Relaxed structures from a DFT study of antisite disorder in Cu3Al (Pmmn); long-range order parameter 0.00, where 1 is ordered and 0 random

They can include metastable forms, forms that only their symmetry keeps from distorting, and reference structures, such as a clean host or a free molecule. Many lattices were held, and may come from another functional. Learned potentials proposed many of the starting structures, and made any amorphous part.

A periodic cell (48 Al and 144 Cu atoms), relaxed in PBEsol with the lattice free:
192
Lattice="-8.4201 -10.3451 0.0054 -8.3822 5.1464 -8.9002 8.4017 -5.1529 -8.9223" pbc="T T T"
Cu -8.37 -9.101 -17.085
Cu -2.095 -2.608 -16.389
Cu -6.297 -7.754 -16.308
Cu -8.363 -10.37 -14.883
Cu -4.227 -10.314 -14.869
Cu -4.2 -7.74 -14.876
Cu -4.205 -5.181 -14.918
Cu -4.156 -2.575 -14.876
Cu 0.061 -2.616 -14.93
Cu -8.373 -7.836 -14.815
Al -8.478 -5.329 -14.749
Cu -2.078 -3.902 -14.2
Al -6.296 -3.845 -14.166
Al -1.933 -1.345 -14.16
Cu -6.282 -11.643 -14.112
Cu -6.304 -9.074 -14.135
Cu -2.108 -8.994 -14.121
Cu -10.528 -6.562 -14.06
Cu -6.29 -6.481 -14.114
Cu -2.118 -6.443 -14.127
Cu -2.113 1.236 -14.116
Cu -8.404 -9.09 -12.674
Al -4.251 -9.014 -12.66
Cu -0.018 -6.451 -12.658
Al -4.077 -3.987 -12.746
Al -0.045 -3.816 -12.742
Cu 0.06 -1.308 -12.655
Cu -4.131 -11.616 -12.633
Cu 0.01 -9.011 -12.623
Cu -8.376 -6.548 -12.582
Cu -4.197 -6.495 -12.649
Cu -8.361 -3.893 -12.637
Al -4.175 -1.276 -12.628
Cu -4.191 1.266 -12.585
Cu -12.591 -6.455 -12.528
Al 2.156 -5.291 -11.952
Cu -6.246 -10.384 -11.924
Cu -10.506 -7.815 -11.868
Cu -6.326 -7.803 -11.909
Cu -2.106 -7.758 -11.913
Al -10.427 -5.2 -11.915
Cu -6.28 -5.166 -11.919
Cu -6.268 -2.582 -11.886
Cu 2.12 -2.635 -11.894
Cu -2.074 -0.026 -11.897
Al -6.397 0.1 -11.926
Al -2.005 -10.267 -11.797
Cu -2.077 -5.19 -11.839
Cu -2.127 -2.588 -11.832
Al -8.31 -10.331 -10.532
Al -4.182 -12.846 -10.426
Cu -4.188 -10.326 -10.382
Cu 0.081 -10.326 -10.355
Cu -8.439 -7.8 -10.37
Cu -4.232 -7.775 -10.363
Cu 0.015 -7.777 -10.374
Al -4.24 -5.274 -10.431
Al 0.012 -5.252 -10.438
Cu -8.398 -5.204 -10.402
Cu 4.195 -5.11 -10.421
Al -8.496 -2.658 -10.425
Cu -12.567 -2.614 -10.375
Cu -0.003 -2.598 -10.396
Cu -8.431 -0.031 -10.392
Cu -4.223 -0.005 -10.415
Cu -8.393 2.522 -10.392
Cu -4.191 2.56 -10.368
Al 0.029 -12.871 -10.345
Al -12.67 -5.187 -10.318
Al -4.249 -2.609 -10.334
Cu -6.291 -9.092 -9.658
Al 2.193 -8.923 -9.706
Al -6.395 -6.557 -9.73
Cu -10.516 -6.468 -9.663
Cu 2.088 -6.391 -9.656
Cu -6.32 -3.907 -9.668
Cu 6.314 -3.874 -9.684
Cu -10.511 -1.311 -9.655
Cu 2.109 -1.308 -9.677
Cu -2.078 1.273 -9.689
Cu -6.302 3.847 -9.663
Cu -2.087 -11.646 -9.611
Cu -2.103 -9.11 -9.619
Al -2.104 -6.661 -9.645
Cu -10.534 -3.91 -9.641
Al -6.36 -1.296 -9.625
Al -2.088 -1.201 -9.601
Cu -6.312 1.271 -9.64
Al -2.055 -3.887 -9.545
Al 2.098 -3.831 -9.534
Al -0.071 -9.091 -8.152
Cu 4.208 -9.018 -8.185
Cu -12.62 -6.455 -8.161
Cu 4.191 -6.441 -8.242
Cu -4.199 -3.882 -8.153
Cu -8.428 -3.835 -8.156
Cu 4.247 -3.816 -8.166
Cu -8.441 -1.307 -8.184
Cu -4.228 -1.291 -8.182
Cu 0.029 -1.31 -8.167
Cu -4.264 1.241 -8.186
Cu -8.416 1.273 -8.188
Cu -8.408 3.836 -8.174
Al -4.268 -11.612 -8.124
Cu 0.021 -11.629 -8.137
Al -8.357 -9.12 -8.12
Al -4.21 -9.013 -8.113
Al -8.475 -6.335 -8.105
Cu -12.616 -3.852 -8.14
Cu 0.009 -3.857 -8.121
Cu -12.562 -1.305 -8.141
Al 0.054 -6.399 -7.983
Al -4.233 -6.377 -7.95
Al -10.66 -7.843 -7.512
Cu 2.109 -7.732 -7.452
Cu 6.306 -5.189 -7.486
Cu -10.497 -0.018 -7.459
Al -1.996 -12.984 -7.402
Cu -2.141 -10.367 -7.386
Cu -6.304 -10.341 -7.403
Cu 2.068 -10.31 -7.437
Cu -6.341 -7.722 -7.423
Cu -2.116 -7.748 -7.378
Cu -14.695 -5.152 -7.436
Cu -6.337 -5.151 -7.429
Cu -2.089 -5.164 -7.375
Cu -10.551 -5.12 -7.431
Cu 2.101 -5.127 -7.392
Cu -10.504 -2.571 -7.418
Cu -6.307 -2.606 -7.432
Cu -2.104 -2.582 -7.379
Cu 2.1 -2.55 -7.36
Cu -2.063 -0.033 -7.424
Al -6.278 2.674 -7.45
Al -6.402 -0.037 -7.35
Al 4.166 -5.195 -6.062
Cu -8.458 -7.733 -5.975
Al -4.101 -0.095 -5.996
Cu -8.437 -0.035 -5.954
Cu -4.211 -10.33 -5.881
Cu -12.615 -7.757 -5.946
Cu -4.215 -7.755 -5.876
Cu -0.027 -7.783 -5.91
Cu -8.415 -5.107 -5.917
Cu -4.195 -5.125 -5.862
Cu -0.011 -5.108 -5.868
Cu -8.413 -2.563 -5.944
Cu -4.193 -2.615 -5.928
Cu -0.002 -2.574 -5.921
Cu 0.005 -0.034 -5.924
Al 4.14 -2.537 -5.775
Al -10.506 -6.385 -5.267
Cu -6.349 -11.601 -5.163
Cu -10.486 -9.068 -5.223
Cu -2.119 -9.051 -5.189
Al -6.327 -9.035 -5.184
Cu -6.325 -6.453 -5.197
Cu -2.101 -6.448 -5.19
Cu 2.087 -6.434 -5.203
Al -6.309 -3.87 -5.191
Cu -2.107 -3.864 -5.166
Cu 2.072 -3.838 -5.194
Cu -6.287 -1.325 -5.214
Cu -2.064 -1.33 -5.185
Cu -6.268 1.267 -5.205
Al -4.179 1.305 -3.785
Cu -8.395 -9.079 -3.713
Cu -4.208 -9.054 -3.674
Cu -8.402 -6.467 -3.729
Al -4.21 -6.453 -3.687
Cu -0.021 -6.462 -3.726
Cu -4.192 -3.863 -3.673
Cu -0.053 -3.835 -3.708
Cu -4.157 -1.318 -3.718
Cu -0.004 -1.304 -3.714
Cu -6.325 -10.331 -2.964
Al -10.409 -7.831 -3.007
Cu -6.317 -7.746 -2.952
Cu -2.12 -7.748 -3.01
Cu -6.307 -5.172 -2.951
Cu -2.098 -5.163 -2.976
Cu -6.305 -2.605 -2.989
Cu -2.096 -2.591 -2.962
Cu 2.1 -2.537 -2.976
Cu -2.104 -0.034 -3.002
Cu -4.161 -5.14 -1.473
Cu -4.167 -2.542 -1.504
Al -0.009 -0.099 -1.49
Cu -2.108 -3.871 -0.762
Cu -2.112 -1.306 -0.768
Cu -6.333 -9.041 -0.74
Al -6.173 -6.483 -0.693

A periodic cell (48 Al and 144 Cu atoms), relaxed in PBEsol with the lattice free:
192
Lattice="-12.553 0.0027 -0.0195 -0.0116 -10.3156 -8.9466 0.016 -10.2995 8.9282" pbc="T T T"
Cu -2.114 -10.348 -7.466
Cu -10.475 -10.327 -7.426
Al -6.288 -10.277 -7.337
Cu -8.38 -12.866 -6.007
Cu -4.171 -12.845 -5.991
Cu -0.023 -12.834 -5.994
Cu -12.554 -10.297 -5.981
Cu -8.408 -10.346 -5.916
Cu -4.192 -10.305 -5.947
Cu -4.226 -7.774 -5.923
Cu -12.555 -7.745 -5.926
Al -8.398 -7.813 -5.828
Al -10.547 -14.167 -5.339
Al -6.199 -14.17 -5.325
Cu -2.104 -14.136 -5.265
Cu -10.493 -11.604 -5.244
Cu -6.282 -11.628 -5.213
Cu -10.496 -9.052 -5.189
Cu -2.102 -9.084 -5.211
Cu -6.297 -6.483 -5.226
Cu -10.496 -6.434 -5.208
Cu -2.085 -6.448 -5.237
Al -2.099 -11.565 -5.125
Cu -6.284 -9.042 -5.143
Cu -4.181 -14.153 -3.765
Cu -12.551 -14.133 -3.809
Al -8.388 -14.113 -3.806
Cu -12.545 -11.586 -3.759
Cu -8.427 -11.605 -3.743
Cu -4.221 -11.62 -3.716
Cu -4.236 -9.077 -3.695
Cu -12.534 -9.037 -3.727
Cu -8.403 -9.041 -3.657
Cu -4.207 -6.484 -3.742
Cu -8.387 -6.425 -3.712
Cu -0.015 -6.441 -3.718
Cu -6.318 -15.438 -3.082
Al -2.043 -15.417 -3.138
Al -2.097 -7.831 -3.125
Al -2.201 -5.16 -3.062
Cu -10.475 -15.448 -3.048
Cu -10.487 -12.914 -3.041
Cu -6.276 -12.933 -2.996
Cu -2.115 -12.887 -2.979
Al -6.381 -10.419 -3.015
Cu -10.467 -10.337 -3.001
Cu -10.467 -7.726 -2.994
Al -6.275 -7.661 -2.966
Cu -10.43 -5.136 -2.996
Cu -6.248 -5.129 -2.993
Cu -2.106 -10.353 -2.938
Al -8.369 -15.56 -1.605
Al -4.333 -15.476 -1.593
Cu 0 -15.479 -1.554
Cu -8.365 -12.912 -1.553
Cu -0.026 -12.915 -1.584
Cu -8.391 -18.085 -1.494
Cu -4.197 -18.051 -1.495
Cu -12.538 -17.995 -1.493
Cu -4.209 -12.927 -1.476
Cu -12.523 -10.356 -1.544
Cu -8.383 -10.342 -1.465
Cu -4.121 -7.757 -1.468
Cu -12.535 -7.732 -1.521
Cu -8.342 -7.732 -1.485
Cu -4.173 -5.17 -1.486
Al -12.457 -5.144 -1.488
Cu -8.309 -5.119 -1.526
Cu -12.523 -2.567 -1.539
Cu -4.196 -2.554 -1.534
Cu -8.309 -2.549 -1.504
Al -4.209 -10.394 -1.444
Cu -10.447 -16.765 -0.78
Al -2.096 -16.802 -0.776
Cu -10.451 -14.229 -0.818
Cu -6.31 -14.185 -0.757
Cu -2.154 -14.242 -0.807
Al -10.463 -11.727 -0.79
Cu -2.093 -11.652 -0.76
Al -10.466 -9.049 -0.794
Cu -6.265 -9.041 -0.768
Al -10.304 -6.392 -0.751
Cu -6.264 -6.441 -0.756
Cu -6.239 -3.853 -0.765
Al -2.144 -3.767 -0.786
Cu -2.091 -1.266 -0.757
Al -10.465 -19.345 -0.747
Cu -6.286 -19.322 -0.723
Cu -2.09 -19.338 -0.741
Cu -6.299 -16.786 -0.715
Cu -6.305 -11.63 -0.741
Al -1.982 -9.111 -0.73
Al -2.066 -6.466 -0.688
Cu -10.431 -3.819 -0.746
Cu -10.447 -1.278 -0.749
Al -6.26 -1.243 -0.741
Al -0.005 -14.127 0.596
Cu -4.2 -19.343 0.717
Cu -4.19 -16.771 0.712
Al -8.374 -14.111 0.695
Cu -8.376 -11.573 0.745
Cu -0.008 -11.569 0.69
Cu -12.537 -9.03 0.729
Cu -8.36 -9.013 0.697
Cu -4.166 -9.037 0.739
Cu -12.519 -6.438 0.677
Cu -12.549 -3.827 0.702
Al -8.362 -3.842 0.712
Cu -4.191 -3.838 0.742
Cu -12.541 -1.264 0.709
Cu -8.37 -1.259 0.743
Cu -4.18 -1.264 0.726
Cu -8.368 -19.357 0.771
Cu -0.003 -19.348 0.772
Al -8.384 -16.853 0.753
Al -12.414 -16.821 0.779
Al -4.197 -14.148 0.81
Cu -4.204 -11.605 0.764
Cu -8.316 -6.434 0.756
Al -4.263 -6.436 0.806
Cu -6.291 -15.502 1.449
Cu -2.051 -15.546 1.422
Cu -2.08 -12.895 1.409
Cu -10.504 -10.314 1.448
Cu -10.423 -7.738 1.447
Cu -6.286 -7.737 1.445
Cu -10.469 -2.541 1.446
Cu -10.433 -18.086 1.545
Cu -6.259 -18.047 1.517
Cu -10.434 -15.454 1.455
Cu -10.451 -12.894 1.47
Cu -6.313 -12.878 1.489
Cu -6.28 -10.312 1.454
Cu -2.1 -7.745 1.476
Cu -10.463 -5.165 1.46
Cu -6.284 -5.13 1.454
Cu -2.091 -5.147 1.473
Al -2.08 -2.56 1.506
Cu -6.255 -2.532 1.463
Al -2.157 -18.139 1.587
Al -2.085 -10.362 1.597
Cu -4.174 -15.562 2.931
Cu -0.002 -15.399 2.912
Al -12.501 -12.733 2.852
Al -8.478 -10.198 2.915
Cu -8.366 -7.678 2.944
Al -12.535 -7.65 2.864
Cu -8.361 -5.13 2.941
Cu -0.032 -5.113 2.927
Cu -8.379 -15.477 2.958
Al -8.434 -12.859 3.04
Cu -4.218 -12.814 2.973
Cu -4.189 -10.292 2.98
Cu -12.521 -10.222 3.015
Cu -4.151 -7.745 2.971
Cu -4.141 -5.139 2.968
Al -2.201 -14.134 3.549
Al -6.191 -14.284 3.623
Al -6.245 -8.981 3.634
Cu -10.456 -14.182 3.699
Cu -6.301 -11.569 3.669
Cu -2.082 -11.589 3.733
Cu -10.479 -11.536 3.733
Cu -2.041 -8.992 3.739
Cu -10.475 -8.938 3.734
Cu -10.453 -6.414 3.671
Cu -6.251 -6.431 3.663
Cu -2.085 -6.446 3.689
Al -12.494 -14.226 5.111
Cu -12.511 -6.394 5.147
Cu -8.382 -6.425 5.129
Cu -8.312 -14.194 5.169
Cu -4.186 -14.158 5.162
Cu -4.157 -11.577 5.203
Cu -8.329 -11.505 5.179
Cu -8.348 -8.967 5.175
Al -4.05 -9.022 5.232
Cu -4.18 -6.431 5.163
Al -0.025 -11.521 5.283
Al -12.533 -8.891 5.281
Al -6.265 -12.858 5.892
Cu -2.064 -12.894 5.896
Cu -10.434 -10.265 5.933
Cu -6.23 -10.238 5.914
Al -10.294 -12.849 5.969
Cu -2.065 -10.303 5.983
Cu -10.421 -7.67 5.953
Cu -2.071 -7.69 5.973
Al -6.317 -7.649 6.014
Cu -8.349 -10.289 7.418
Cu -4.155 -10.295 7.444
Cu -12.532 -10.264 7.466

A periodic cell (48 Al and 144 Cu atoms), relaxed in PBEsol with the lattice free:
192
Lattice="-8.4121 -10.3732 0.0044 -8.3758 10.3435 0.0154 0.0159 -0.007 -13.3732" pbc="T T T"
Al -12.456 1.234 -12.758
Cu -8.413 -9.09 -12.667
Cu -8.467 -6.46 -12.684
Cu -4.222 -1.284 -12.665
Cu -4.19 1.284 -12.693
Al -8.292 6.366 -12.724
Cu -12.593 -3.927 -12.615
Al -8.417 -3.926 -12.646
Cu -4.208 -3.939 -12.643
Cu -12.579 -1.372 -12.648
Cu -8.397 -1.358 -12.643
Cu -8.417 1.233 -12.639
Cu -12.581 3.832 -12.602
Cu -8.381 3.855 -12.579
Cu -4.179 3.873 -12.638
Cu -8.39 9.015 -12.62
Al -6.437 -7.695 -12.016
Cu -6.303 -5.207 -11.964
Al -2.149 -2.567 -12.045
Al -14.683 -0.087 -12.041
Cu -6.334 -0.061 -11.952
Al -6.3 2.478 -12.028
Cu -10.518 -7.753 -11.883
Cu -10.533 -5.211 -11.889
Cu -10.51 -2.658 -11.884
Cu -6.306 -2.624 -11.94
Cu -10.468 -0.118 -11.93
Cu -2.106 0.002 -11.865
Cu -10.475 2.53 -11.889
Cu -6.244 5.134 -11.907
Cu -10.446 5.202 -11.887
Cu -6.268 7.752 -11.895
Cu -8.442 -7.697 -10.466
Cu -12.593 -0.021 -10.48
Al -4.279 0.103 -10.53
Al -8.445 -10.175 -10.42
Cu -12.564 -5.191 -10.395
Cu -8.455 -5.179 -10.44
Cu -4.178 -5.173 -10.398
Cu -12.568 -2.592 -10.402
Cu -8.392 -2.608 -10.425
Al -4.277 -2.597 -10.444
Cu -8.359 -0.066 -10.446
Al -12.68 2.576 -10.368
Cu -8.386 2.558 -10.399
Cu -4.182 2.619 -10.445
Cu -8.336 5.191 -10.359
Al -8.322 7.818 -10.375
Al -6.35 -4.023 -9.756
Al -10.51 1.097 -9.766
Al -10.466 3.846 -9.763
Cu -6.302 -6.499 -9.728
Cu -10.483 -1.379 -9.669
Cu -6.295 -1.36 -9.695
Cu -14.715 1.316 -9.7
Cu -6.289 1.302 -9.661
Cu -2.091 1.366 -9.674
Al -6.237 3.827 -9.742
Al -6.161 6.478 -9.72
Cu -10.533 -6.458 -9.647
Cu -10.532 -3.899 -9.65
Al -14.554 -1.151 -9.567
Al -2.116 -1.176 -9.508
Al -10.46 6.446 -9.547
Al -8.356 -6.512 -8.294
Al -8.394 1.257 -8.255
Cu -8.405 -9.042 -8.157
Cu -4.196 -3.894 -8.166
Al -8.506 -3.8 -8.177
Cu -8.371 -1.304 -8.152
Cu -4.18 -1.283 -8.18
Cu -12.596 1.235 -8.199
Al -4.031 1.378 -8.181
Cu -12.577 3.881 -8.172
Cu -8.333 9.118 -8.163
Cu -12.613 -3.826 -8.127
Cu -12.542 -1.298 -8.127
Cu -4.223 3.928 -8.14
Al -8.425 4.012 -8.078
Cu -8.296 6.534 -8.108
Cu -6.325 -5.186 -7.46
Al -6.245 -0.079 -7.537
Cu -10.44 -7.707 -7.415
Al -10.639 -5.162 -7.36
Cu -10.508 -2.561 -7.382
Cu -10.497 -0.001 -7.438
Cu -14.631 2.602 -7.45
Cu -10.493 5.162 -7.384
Cu -10.451 7.756 -7.354
Al -6.21 -2.688 -7.336
Cu -2.057 0.001 -7.329
Cu -14.68 0.083 -7.347
Al -10.626 2.561 -7.278
Al -6.24 2.63 -7.33
Al -14.671 -2.409 -7.211
Al -6.196 5.301 -7.232
Al -8.266 -7.748 -5.953
Cu -8.411 -5.189 -5.984
Cu -8.396 -10.347 -5.887
Cu -4.16 -2.683 -5.89
Cu -12.565 -2.616 -5.862
Cu -8.379 -2.633 -5.899
Al -4.141 -0.179 -5.869
Al -8.49 -0.092 -5.932
Cu -12.568 -0.033 -5.914
Cu -12.639 2.541 -5.911
Cu -8.362 2.518 -5.932
Cu -4.175 2.588 -5.913
Cu -12.58 5.124 -5.944
Cu -8.357 5.185 -5.872
Cu -8.372 7.779 -5.872
Cu -12.592 -5.183 -5.813
Cu -10.467 -6.456 -5.165
Cu -6.286 -6.439 -5.206
Cu -10.486 -3.893 -5.157
Cu -6.288 -3.923 -5.156
Cu -10.512 -1.335 -5.168
Cu -6.315 -1.292 -5.182
Cu -2.054 -1.326 -5.152
Cu -14.643 1.28 -5.153
Al -2.085 1.382 -5.22
Cu -10.455 6.395 -5.199
Cu -14.667 -1.253 -5.068
Cu -10.492 1.263 -5.127
Cu -10.448 3.849 -5.149
Cu -6.289 3.906 -5.105
Cu -6.262 6.532 -5.086
Al -6.245 1.321 -5.03
Cu -8.381 -6.509 -3.715
Cu -8.397 -3.984 -3.709
Cu -4.198 -3.939 -3.697
Cu -4.214 -1.397 -3.673
Cu -12.572 -1.344 -3.68
Cu -12.58 1.235 -3.694
Cu -4.172 1.262 -3.677
Al -12.575 3.856 -3.72
Cu -8.368 3.869 -3.685
Cu -8.33 6.429 -3.69
Cu -8.344 9.034 -3.652
Al -8.263 -9.106 -3.603
Cu -12.578 -3.903 -3.641
Al -8.404 -1.456 -3.613
Al -4.169 3.872 -3.648
Al -8.461 1.361 -3.528
Cu -10.492 -5.223 -2.956
Cu -6.3 -5.201 -2.969
Cu -10.511 -2.672 -2.959
Cu -6.294 -2.654 -2.97
Cu -10.495 -0.06 -2.974
Al -2.149 -0.06 -2.955
Cu -14.645 2.587 -2.954
Cu -10.458 5.108 -2.972
Al -10.409 7.606 -3.02
Cu -10.461 -7.82 -2.947
Cu -14.674 -2.623 -2.927
Cu -14.639 -0.051 -2.911
Cu -6.315 -0.042 -2.941
Cu -10.517 2.565 -2.93
Cu -6.287 2.588 -2.875
Cu -6.267 5.176 -2.932
Cu -8.385 -7.754 -1.472
Cu -8.409 -5.224 -1.513
Cu -8.4 -2.694 -1.477
Cu -12.592 -2.635 -1.466
Cu -12.581 -0.057 -1.518
Cu -8.389 -0.063 -1.452
Cu -4.229 -0.015 -1.489
Cu -12.592 2.549 -1.509
Cu -4.201 2.588 -1.465
Cu -12.579 5.124 -1.458
Cu -8.37 5.142 -1.517
Cu -8.369 7.731 -1.484
Cu -12.598 -5.195 -1.447
Al -4.256 -2.625 -1.437
Cu -8.368 2.61 -1.396
Cu -8.371 10.321 -1.445
Cu -10.531 -6.484 -0.761
Cu -6.297 -6.46 -0.802
Cu -10.522 -3.95 -0.754
Cu -6.32 -3.93 -0.761
Cu -14.699 -1.384 -0.772
Al -10.494 -1.368 -0.765
Cu -6.337 -1.341 -0.762
Cu -2.103 -1.274 -0.785
Cu -10.448 1.24 -0.797
Cu -6.306 1.225 -0.775
Cu -14.671 1.274 -0.769
Cu -10.478 6.43 -0.779
Cu -6.245 6.454 -0.759
Al -2.098 1.345 -0.677
Al -10.485 3.855 -0.718
Cu -6.287 3.903 -0.739
